Relaxed point defects in MgFe2O4 (P4122)

Each is one defect in a periodic cell, named by the atoms that it adds and removes. Nearby atoms may have rearranged, and its site needn't be the most stable one. Unless it was free, the lattice is the bulk crystal's, which may come from another functional.

One O vacancy (Fe32Mg16O63), relaxed in r2SCAN+U:
111
Lattice="5.9264 5.9264 -8.3754 5.9264 -5.9264 -8.3754 -5.9264 -5.9264 -8.3754" pbc="T T T"
Mg 4.479 -5.919 -23.022
Fe 2.979 -7.377 -20.925
O 4.425 -5.998 -20.935
Fe 4.454 -4.437 -19.875
O 2.893 -7.451 -18.916
O 8.814 -1.539 -18.894
O 2.902 -4.417 -18.765
O 6.02 -4.403 -18.778
Fe 7.405 -2.995 -18.845
O 6.037 -1.555 -18.817
Fe 4.455 -1.493 -17.785
Fe 10.369 -1.474 -17.794
O 1.517 -8.959 -16.828
O 1.507 -5.851 -16.772
Mg 5.84 -4.574 -16.771
O 1.509 -3.034 -16.826
O 4.36 -5.888 -16.722
Fe 2.936 -4.486 -16.741
O 4.437 -3.057 -16.683
Fe 1.48 -7.418 -15.704
Fe 1.478 -1.485 -15.708
Fe 7.4 -1.138 -15.462
O -0.078 -10.333 -14.686
Fe -1.441 -8.889 -14.657
Mg -1.469 -5.927 -14.665
O -0.093 -4.408 -14.684
O 3.017 -4.419 -14.728
O 5.853 -4.412 -14.723
Fe -1.464 -2.959 -14.661
Fe 4.478 -2.963 -14.661
Mg 4.44 0 -14.651
O -0.081 -7.446 -14.634
O 3.027 -7.448 -14.586
Mg 4.441 -5.934 -14.644
O -0.075 -1.525 -14.64
O 3.011 -1.522 -14.587
O 5.776 -1.521 -14.588
O 9.022 -1.503 -14.537
Fe 1.469 -4.454 -13.608
Fe 7.404 -4.438 -13.627
Fe 1.488 1.468 -13.626
Fe 7.413 1.474 -13.616
O -1.507 -8.828 -12.63
Fe -2.96 -7.376 -12.564
Mg 0.01 -7.413 -12.552
Fe 2.955 -7.395 -12.564
O -1.512 -6.017 -12.587
O 4.404 -6.021 -12.583
O -1.51 -2.911 -12.631
O 4.401 -2.915 -12.633
Mg 0.002 -1.476 -12.566
Fe 2.958 -1.459 -12.568
Mg 5.913 -1.476 -12.553
O 4.395 -0.085 -12.576
O 1.536 -8.837 -12.54
O 1.517 -6.018 -12.534
O 1.51 -2.906 -12.494
O 7.442 -2.904 -12.498
O 1.515 -0.087 -12.544
O 7.446 -0.087 -12.54
Fe -1.482 -4.453 -11.519
Fe 4.445 -4.454 -11.519
Fe 4.457 1.48 -11.527
O -3.018 -7.447 -10.541
Mg 1.47 -5.934 -10.461
O 0.079 -4.403 -10.46
O 6.01 -4.415 -10.452
Fe 1.448 -2.966 -10.475
Fe 7.374 -2.976 -10.477
O 0.08 -1.517 -10.489
O 2.896 -1.516 -10.546
O 6.013 -1.529 -10.498
Mg 1.47 -0.005 -10.481
Mg 7.393 -0.006 -10.47
O 6.012 1.517 -10.45
Fe 7.378 2.961 -10.475
O 6.009 4.403 -10.49
O -3.027 -4.418 -10.4
O 2.904 -4.402 -10.409
O 2.909 1.498 -10.408
Fe -1.49 -1.509 -9.433
Fe 4.45 -1.501 -9.439
O 1.517 -2.991 -8.455
O -1.515 -5.85 -8.355
O -4.407 -5.849 -8.401
O 1.521 -5.764 -8.447
O 4.409 -5.841 -8.353
Fe -2.963 -4.489 -8.381
Fe 2.97 -4.459 -8.388
Mg 5.929 -4.463 -8.38
Mg -0.002 -4.44 -8.388
O 1.508 0.122 -8.401
O 4.434 0.051 -8.37
Fe 2.991 1.418 -8.428
Mg 5.92 1.465 -8.379
O -1.517 -3.038 -8.305
O 4.422 -3.027 -8.304
O 4.363 2.893 -8.316
Fe 1.485 -1.464 -7.328
O -2.893 -4.417 -6.364
O 3.036 -4.405 -6.354
O 2.996 1.536 -6.407
O -0.082 -4.409 -6.305
Fe -1.447 -2.965 -6.285
O -0.081 -1.515 -6.268
O 3.029 -1.51 -6.212
O -1.506 -2.901 -4.266
Mg 0.004 -1.469 -4.191
O 1.523 -0.078 -4.178
O 1.52 -2.902 -4.118
Mg 1.471 -0.006 -2.099
